Relaxed structures from a DFT study of interstitial C near the interface of SiO2 on the polar faces of 4H-SiC

They can include metastable forms and reference structures, such as a clean host or a free molecule. Learned potentials proposed many of the starting structures, and made any amorphous part.

A periodic cell (C183H16O126Si240, charge +2), relaxed in HSE06:
565
Lattice="10.6704 11.089 0 -11.524 11.089 0 -0.8096 0.6209 25.9901" pbc="T T T"
C 4.047 4.625 0.467
C 3.622 15.721 0.508
C 3.152 7.623 0.595
C -6.595 12.721 0.646
C 2.732 18.713 0.632
C 0.93 5.286 0.652
C -4.955 6.862 0.705
C 6.147 6.862 0.684
C -2.832 9.029 0.706
C 8.264 9.028 0.704
C -3.565 12.132 0.738
C 7.522 12.131 0.734
C 4.497 12.721 0.654
C 0.534 16.388 0.728
C 1.877 2.377 0.759
C -1.106 3.046 0.781
C -1.936 6.063 0.793
C 0.172 8.289 0.803
C -5.799 9.816 0.786
C 5.296 9.826 0.771
C -8.787 10.56 0.764
C 2.311 10.558 0.759
C -0.68 11.201 0.773
C 10.415 11.201 0.771
C 1.453 13.468 0.768
C -1.514 14.138 0.799
C -4.489 14.967 0.765
C 6.589 14.975 0.782
C -2.346 17.155 0.81
C -0.252 19.378 0.811
Si 2.695 5.835 1.053
Si -7.904 13.98 1.215
Si 3.193 13.988 1.235
Si -5.789 16.204 1.228
Si 2.317 16.94 1.172
Si -3.26 7.321 1.344
Si -6.232 8.085 1.333
Si 4.864 8.096 1.275
Si 1.885 8.819 1.328
Si -4.07 10.324 1.272
Si 7.027 10.327 1.265
Si -4.934 13.257 1.35
Si 5.296 16.218 1.293
Si -3.677 18.41 1.341
Si 1.462 19.906 1.346
Si 0.583 3.572 1.358
Si -2.378 4.316 1.383
Si -0.248 6.577 1.405
Si -1.127 9.5 1.376
Si -7.07 11.041 1.36
Si 4.022 11.046 1.361
Si -10.074 11.746 1.381
Si 1.025 11.75 1.381
Si 6.157 13.262 1.354
Si 0.175 14.667 1.39
Si -2.787 15.404 1.387
Si -0.658 17.673 1.439
Si -1.549 20.588 1.376
Si -1.896 12.452 1.503
Si 9.193 12.451 1.493
C 2.656 5.814 2.978
C 2.317 16.931 3.127
C 0.592 3.599 3.243
C -3.234 7.319 3.229
C -6.228 8.073 3.218
C 4.859 8.066 3.187
C 1.9 8.801 3.23
C -4.068 10.314 3.193
C 7.02 10.307 3.19
C -7.067 11.037 3.242
C 4.029 11.029 3.246
C -4.936 13.243 3.241
C 6.158 13.238 3.24
C -7.91 13.986 3.159
C 3.188 13.984 3.166
C -5.808 16.189 3.158
C 5.291 16.2 3.196
C -3.659 18.406 3.238
C 1.473 19.894 3.235
C -2.377 4.354 3.258
C -0.248 6.565 3.266
C -1.103 9.52 3.26
C -10.062 11.756 3.262
C 1.038 11.754 3.264
C -1.925 12.476 3.338
C 9.161 12.473 3.329
C 0.188 14.696 3.268
C -2.798 15.445 3.264
C -0.654 17.66 3.294
C -1.532 20.609 3.261
Si 4.355 6.307 3.468
Si 2.307 4.106 3.765
Si -3.673 5.595 3.849
Si 1.46 7.068 3.795
Si -4.515 8.572 3.832
Si 6.587 8.572 3.82
Si -6.221 14.471 3.83
Si 4.875 14.478 3.843
Si 1.912 15.215 3.822
Si -4.089 16.683 3.837
Si 4.014 17.431 3.823
Si 0.195 1.886 3.909
Si -0.673 4.839 3.875
Si -1.534 7.804 3.875
Si -7.496 9.306 3.865
Si 3.599 9.306 3.858
Si 0.61 10.027 3.876
Si -2.377 10.75 3.899
Si 8.72 10.749 3.894
Si -5.358 11.514 3.859
Si 5.738 11.52 3.86
Si -8.345 12.261 3.852
Si 2.752 12.27 3.856
Si -0.219 12.983 3.923
Si -3.227 13.718 3.889
Si 7.861 13.721 3.886
Si -1.079 15.932 3.89
Si 1.069 18.161 3.852
Si -1.941 18.894 3.888
Si 0.188 21.112 3.879
C 4.05 6.192 5.315
C 2.313 4.089 5.704
C -3.661 5.599 5.741
C 1.462 7.083 5.715
C -4.512 8.569 5.732
C 6.639 8.605 5.734
C 4.885 14.474 5.744
C 1.922 15.216 5.734
C -4.026 16.685 5.742
C 4.025 17.436 5.727
C 1.071 18.165 5.747
C 0.195 1.888 5.785
C -0.664 4.848 5.758
C -1.526 7.813 5.76
C -7.49 9.308 5.759
C 3.624 9.303 5.772
C 0.629 10.025 5.772
C -2.371 10.753 5.779
C 8.74 10.766 5.777
C -5.354 11.504 5.753
C 5.745 11.514 5.757
C -8.335 12.268 5.756
C 2.756 12.267 5.76
C -0.222 12.984 5.797
C -3.221 13.719 5.773
C 7.868 13.723 5.768
C -6.203 14.483 5.751
C -1.06 15.938 5.77
C -1.927 18.901 5.772
C 0.2 21.122 5.773
C 4.931 6.51 6.144
Si 0.598 3.603 6.376
Si -2.383 4.363 6.37
Si 2.511 5.762 6.428
Si -0.264 6.58 6.364
Si -3.245 7.329 6.36
Si -6.215 8.069 6.371
Si -9.185 8.799 6.391
Si 1.907 8.804 6.398
Si -1.087 9.532 6.399
Si -4.079 10.273 6.398
Si 7.049 10.331 6.407
Si -7.059 11.023 6.393
Si 4.037 11.062 6.402
Si -10.039 11.756 6.403
Si 1.057 11.759 6.408
Si -1.936 12.477 6.39
Si 9.151 12.492 6.387
Si -4.921 13.201 6.387
Si 6.158 13.24 6.381
Si -7.911 13.974 6.395
Si 3.189 13.99 6.391
Si 0.23 14.713 6.385
Si -2.741 15.428 6.382
Si 5.299 16.205 6.361
Si 2.34 16.936 6.385
Si -0.628 17.67 6.375
Si -3.624 18.431 6.378
Si -1.501 20.628 6.403
Si 5.005 8.343 6.537
Si -5.561 16.042 6.509
C -2.363 4.362 8.245
C -5.369 5.118 8.241
C -0.207 6.585 8.236
C -3.233 7.336 8.233
C -0.632 17.674 8.247
C -3.653 18.428 8.245
C 0.65 3.633 8.25
C 2.777 5.848 8.266
C -6.208 8.068 8.263
C -9.186 8.801 8.278
C 1.914 8.8 8.278
C -1.081 9.536 8.279
C -4.078 10.28 8.286
C 7.024 10.296 8.297
C -7.058 11.025 8.286
C 4.042 11.034 8.296
C -10.039 11.764 8.289
C 1.059 11.761 8.293
C -1.94 12.48 8.26
C 9.157 12.487 8.256
C -4.934 13.212 8.266
C 6.159 13.223 8.262
C -7.905 13.977 8.283
C 3.192 13.981 8.286
C 0.228 14.719 8.26
C -2.779 15.444 8.256
C -5.761 16.184 8.322
C 2.337 16.935 8.28
C -1.506 20.63 8.284
C 4.911 8.115 8.356
Si -1.937 6.118 8.825
Si 6.567 14.956 8.839
Si -2.345 17.205 8.837
Si -1.057 3.111 8.853
Si 1.041 5.346 8.925
Si -4.931 6.836 8.89
Si -7.903 7.569 8.92
Si 3.189 7.588 8.935
Si 0.198 8.306 8.905
Si -2.797 9.046 8.905
Si -5.784 9.784 8.926
Si -8.76 10.524 8.919
Si 2.337 10.534 8.926
Si -11.755 11.272 8.913
Si -0.657 11.267 8.913
Si -3.638 11.998 8.926
Si 7.459 12.026 8.929
Si -9.612 13.489 8.929
Si 1.492 13.494 8.932
Si -1.465 14.189 8.86
Si -4.489 14.913 8.891
Si -7.482 15.681 8.936
Si 3.611 15.705 8.922
Si 0.635 16.438 8.917
Si -5.328 17.935 8.937
Si -0.22 19.394 8.907
Si -3.214 20.148 8.918
Si 5.328 9.843 8.988
Si -6.634 12.735 8.95
Si 4.461 12.76 8.952
C -1.036 3.099 10.707
C -1.927 6.124 10.668
C -1.461 14.182 10.715
C -4.523 14.93 10.718
C 6.562 14.942 10.685
C -2.354 17.213 10.679
C 1.062 5.347 10.818
C -4.925 6.834 10.782
C -7.898 7.571 10.82
C 3.202 7.57 10.825
C 0.202 8.298 10.787
C -2.795 9.047 10.794
C -5.782 9.787 10.825
C -8.763 10.528 10.802
C 2.337 10.527 10.807
C -11.759 11.28 10.799
C -0.66 11.276 10.799
C -3.638 12.011 10.83
C 7.461 12.021 10.832
C -9.608 13.504 10.827
C 1.49 13.502 10.832
C -7.478 15.703 10.826
C 3.617 15.703 10.824
C 0.632 16.434 10.822
C -5.346 17.924 10.809
C -0.227 19.388 10.792
C -3.222 20.14 10.805
C 5.321 9.804 10.862
C -6.636 12.743 10.871
C 4.46 12.748 10.874
Si -2.36 4.359 11.094
Si -2.771 15.445 11.112
Si -5.32 5.098 11.392
Si -0.254 6.566 11.4
Si -3.21 7.302 11.389
Si -9.193 8.803 11.422
Si 1.901 8.805 11.427
Si -1.079 9.546 11.398
Si -4.072 10.279 11.445
Si -10.045 11.767 11.411
Si 1.051 11.77 11.414
Si -5.741 16.182 11.408
Si -0.674 17.654 11.406
Si -3.626 18.394 11.409
Si -1.5 20.637 11.403
Si -1.501 1.432 11.463
Si 0.61 3.623 11.462
Si 2.772 5.848 11.465
Si -6.191 8.063 11.468
Si 4.91 8.07 11.486
Si 7.036 10.293 11.464
Si -7.07 10.998 11.486
Si 4.024 11.014 11.503
Si -1.929 12.515 11.464
Si -4.909 13.245 11.472
Si 6.186 13.262 11.461
Si -7.917 13.99 11.51
Si 3.18 13.999 11.51
Si 0.187 14.714 11.466
Si 2.345 16.937 11.459
C -2.351 4.34 12.815
C -2.773 15.43 12.83
C -5.273 5.085 13.267
C -0.279 6.534 13.293
C -3.189 7.27 13.278
C -9.213 8.8 13.291
C 1.884 8.799 13.293
C -1.074 9.559 13.262
C -4.072 10.281 13.328
C 7.03 10.287 13.341
C -10.041 11.771 13.262
C 1.055 11.77 13.265
C -5.699 16.172 13.277
C -0.704 17.624 13.302
C -3.613 18.361 13.294
C -1.5 20.651 13.267
C -1.506 1.457 13.431
C 0.571 3.63 13.405
C 2.791 5.862 13.358
C -6.172 8.057 13.404
C 4.926 8.06 13.415
C -7.072 10.982 13.403
C 4.022 10.987 13.414
C -1.935 12.542 13.432
C -4.896 13.266 13.393
C 6.201 13.272 13.386
C 0.144 14.717 13.412
C 2.364 16.951 13.358
C -7.935 14.014 13.462
C 3.161 14.016 13.465
Si -0.898 4.795 13.844
Si -3.453 5.439 13.791
Si -1.496 7.816 13.845
Si -3.876 16.527 13.805
Si -2.734 2.886 13.878
Si -6.535 6.301 13.925
Si 4.562 6.301 13.932
Si 1.425 7.075 13.897
Si -10.471 10.05 13.885
Si 0.622 10.05 13.886
Si -2.363 10.774 13.932
Si 8.74 10.78 13.94
Si -3.159 13.971 13.886
Si -1.319 15.885 13.857
Si 1.003 18.165 13.898
Si -1.917 18.908 13.855
Si 0.233 1.877 13.995
Si 2.251 4.199 14.044
Si -4.427 8.526 13.961
Si 6.674 8.532 13.973
Si -7.536 9.216 14.037
Si 3.558 9.22 14.045
Si -5.35 11.516 13.975
Si 5.748 11.525 13.977
Si -8.357 12.237 13.965
Si 2.737 12.244 13.971
Si -0.196 12.964 13.997
Si -6.17 14.504 13.971
Si 4.928 14.51 13.966
Si 1.825 15.291 14.047
C -2.369 4.411 15.131
C -2.795 15.497 15.144
H 1.263 7.144 15.343
H 0.84 18.239 15.344
O -6.298 6.164 15.549
O -1.551 7.944 15.472
O -10.421 10.22 15.525
O 0.674 10.218 15.526
O -1.973 19.039 15.482
O 4.796 6.162 15.554
O -4.098 8.558 15.586
O 7.003 8.566 15.597
O -7.772 8.937 15.648
O -2.356 10.509 15.558
O 8.748 10.516 15.566
O -5.465 11.526 15.586
O 5.631 11.535 15.587
O -8.568 12.121 15.591
O 2.524 12.123 15.596
O -6.012 14.721 15.596
O 5.092 14.725 15.591
O 0.435 1.663 15.65
O 1.989 4.491 15.651
O 3.322 8.936 15.654
O 0.002 12.748 15.653
O 1.56 15.58 15.657
Si -2.604 9 16.127
Si -3.025 20.097 16.136
H -2.386 4.452 16.216
Si -9.991 11.636 16.222
Si 1.102 11.635 16.224
H -2.814 15.536 16.228
Si -6.344 16.003 16.528
Si 4.757 16.007 16.523
H -0.699 1.776 17.098
Si 2.391 5.136 17.093
O 2.435 6.75 17.085
Si -8.026 8.247 17.113
Si 3.07 8.245 17.118
H -1.127 12.863 17.097
Si 1.968 16.227 17.097
O 2.012 17.84 17.084
Si -5.305 11.836 17.151
Si 5.789 11.839 17.153
O -4.073 12.862 17.316
O 7.024 12.861 17.319
O -7.655 15.659 17.401
O 3.447 15.66 17.398
O -4.833 5.28 17.659
O -2.344 8.941 17.692
O -6.636 12.549 17.749
O -5.262 16.366 17.661
O -2.769 20.037 17.701
O -6.57 8.191 17.793
O 4.527 8.187 17.796
O -9.876 11.495 17.82
O 1.22 11.493 17.821
O 4.458 12.553 17.75
O -5.029 10.404 17.863
O 6.061 10.405 17.863
O -1.083 1.548 17.952
O -1.51 12.638 17.953
O -9.026 9.099 18.056
O 2.071 9.097 18.062
O 1.492 4.582 18.315
O 1.075 15.679 18.326
Si -2.923 13.248 18.383
Si 8.175 13.246 18.384
O -2.393 3.779 18.504
O -2.819 14.87 18.504
Si -5.525 9.069 18.64
Si 5.57 9.069 18.642
O -2.154 6.477 18.706
O -2.586 17.567 18.705
Si -2.714 7.982 18.934
Si -9.627 10.317 18.936
Si 1.47 10.319 18.938
Si -3.14 19.073 18.939
O -4.324 8.068 19.038
O -4.75 19.162 19.043
Si -6.979 13.305 19.145
Si 4.118 13.309 19.147
Si -5.228 5.04 19.254
O -8.541 13.692 19.266
O 2.557 13.696 19.273
Si -5.655 16.126 19.258
O -6.054 14.574 19.419
O 5.046 14.577 19.419
Si -2.411 5.071 19.481
Si -2.837 16.161 19.482
Si 1.874 3.703 19.637
Si 1.452 14.799 19.648
H -6.277 5.939 19.725
O 0.06 10.019 19.652
H -6.703 17.025 19.729
O -0.366 21.107 19.653
O 7.736 12.547 19.776
O -3.362 12.553 19.776
O -6.238 9.558 19.988
O 4.855 9.557 19.989
O -3.882 5.229 20.134
O -4.309 16.315 20.136
O 0.522 2.997 20.179
O -8.594 10.652 20.158
O 2.502 10.656 20.16
O 0.098 14.095 20.187
O -2.058 8.591 20.262
O -6.578 12.252 20.293
O 4.522 12.254 20.292
O -2.479 19.673 20.269
O -1.317 4.844 20.64
O -1.743 15.94 20.642
Si -7.047 10.762 20.667
Si 4.049 10.765 20.667
Si -1.017 9.691 20.808
Si -1.439 20.775 20.812
O 2.422 4.657 20.858
O 2.002 15.745 20.874
Si -0.521 3.587 21.279
O -1.858 10.978 21.306
O 9.236 10.97 21.309
Si 8.24 12.248 21.273
Si -2.856 12.255 21.273
Si -0.946 14.685 21.286
O -1.56 2.452 21.732
O -1.988 13.549 21.733
O 1.031 6.69 21.752
O 0.625 17.786 21.764
O -0.25 9.017 22.068
O -0.668 20.106 22.073
Si 1.638 5.24 22.153
O -6.584 10.673 22.22
O 4.512 10.674 22.22
O -4.177 12.022 22.204
O 6.918 12.023 22.207
Si 1.22 16.332 22.17
O 0.405 4.208 22.478
O -0.021 15.306 22.485
Si 0.168 7.628 22.744
Si -0.236 18.724 22.758
Si -5.475 11.522 23.054
Si 5.617 11.526 23.056
O -1.163 6.794 23.193
O -1.557 17.882 23.22
O 2.528 5.495 23.485
O 2.098 16.58 23.51
O -6.3 12.65 23.837
O 4.787 12.649 23.841
O 1.124 7.906 24.036
O -2.331 4.452 24.099
O -2.707 15.555 24.13
O 0.707 19.006 24.052
O -7.398 14.781 24.215
O 3.696 14.79 24.243
O -1.36 2.033 24.331
O -6.03 5.995 24.323
O -7.175 8.185 24.281
O 3.923 8.187 24.261
O -4.434 8.25 24.297
O -8.726 10.117 24.346
O 2.364 10.122 24.321
O -4.936 10.657 24.298
O 6.158 10.653 24.297
O -11.105 11.259 24.347
O -0.011 11.252 24.346
O -1.773 13.124 24.335
O -6.451 17.083 24.304
O -4.85 19.337 24.284
Si -1.565 5.867 24.443
O -2.391 10.375 24.357
O -8.903 12.674 24.38
O 2.191 12.679 24.38
O -2.817 21.465 24.354
Si -1.938 16.968 24.484
Si -7.846 16.254 24.569
Si 3.245 16.263 24.607
Si 2.421 8.567 24.732
Si -7.444 13.287 24.743
Si -5.792 7.517 24.826
Si 5.311 7.519 24.798
Si -8.67 8.562 24.769
Si -3.792 9.675 24.838
Si 7.309 9.676 24.833
Si 3.648 13.293 24.753
Si -9.605 11.324 24.909
Si 1.49 11.328 24.901
Si -1.476 11.631 24.896
Si 9.623 11.633 24.895
Si -2.333 3.118 25.046
Si -2.733 14.212 25.061
O -0.162 5.617 25.255
O -0.535 16.75 25.311
O -2.573 6.761 25.352
O -4.082 13.233 25.358
O 6.996 13.225 25.351
O -2.972 17.859 25.372
H 0.99 2.998 25.654
H -0.654 8.876 25.698
H -6.637 10.447 25.683
H 4.461 10.474 25.668
H 0.562 14.1 25.664
H -5.256 15.558 25.661
H 5.805 15.582 25.677
H -1.079 19.951 25.707
